Relaxed crystal structures

HgThTe2 (Fm-3m), relaxed in r2SCAN+rVV10:
{"group": "Fm-3m", "cell": {"a": 7.724}, "sites": [["Th", "4a", 0, 0, 0], ["Hg", "4b", 0.5, 0.5, 0.5], ["Te", "8c", 0.25, 0.25, 0.25]]}

Ac3BiTe3 (R3c), relaxed in r2SCAN+rVV10:
{"group": "R3c", "cell": {"a": 14.156, "c": 8.712}, "sites": [["Ac", "18b", 0.836, 0.0405, 0.4167], ["Bi", "6a", 0, 0, 0.156], ["Te", "18b", 0.0666, 0.2854, 0.2819]]}

ThTe2 (P-62m), relaxed in PBEsol:
{"group": "P-62m", "cell": {"a": 8.427, "c": 4.395}, "sites": [["Th", "1b", 0, 0, 0.5], ["Th", "2c", "1/3", "2/3", 0], ["Te", "3f", 0.2659, 0, 0], ["Te", "3g", 0.6035, 0, 0.5]]}

ThTe2 (Pnma), relaxed in PBEsol:
{"group": "Pnma", "cell": {"a": 8.202, "b": 4.478, "c": 9.902}, "sites": [["Th", "4c", 0.2587, 0.25, 0.1358], ["Te", "4c", 0.1401, 0.25, 0.4324], ["Te", "4c", 0.0307, 0.25, 0.8398]]}

ThTe2 (P4/n), relaxed in r2SCAN+rVV10:
{"group": "P4/n", "origin": 2, "cell": {"a": 11.763, "c": 7.263}, "sites": [["Th", "2c", 0.25, 0.25, 0.859], ["Th", "8g", 0.0951, 0.5916, 0.2481], ["Te", "8g", 0.1631, 0.4619, 0.6225], ["Te", "8g", 0.3366, 0.4589, 0.1155], ["Te", "2a", 0.25, 0.75, 0], ["Te", "2b", 0.25, 0.75, 0.5]]}

ThTe2 (P4212), relaxed in r2SCAN+rVV10:
{"group": "P42_12", "cell": {"a": 11.766, "c": 7.241}, "sites": [["Th", "2c", 0, 0.5, 0.6105], ["Th", "4e", 0.1568, 0.1568, 0], ["Th", "4f", 0.3435, 0.3435, 0.5], ["Te", "8g", 0.9157, 0.7109, 0.3707], ["Te", "8g", 0.0883, 0.7092, 0.8687], ["Te", "4d", 0, 0, 0.2489]]}
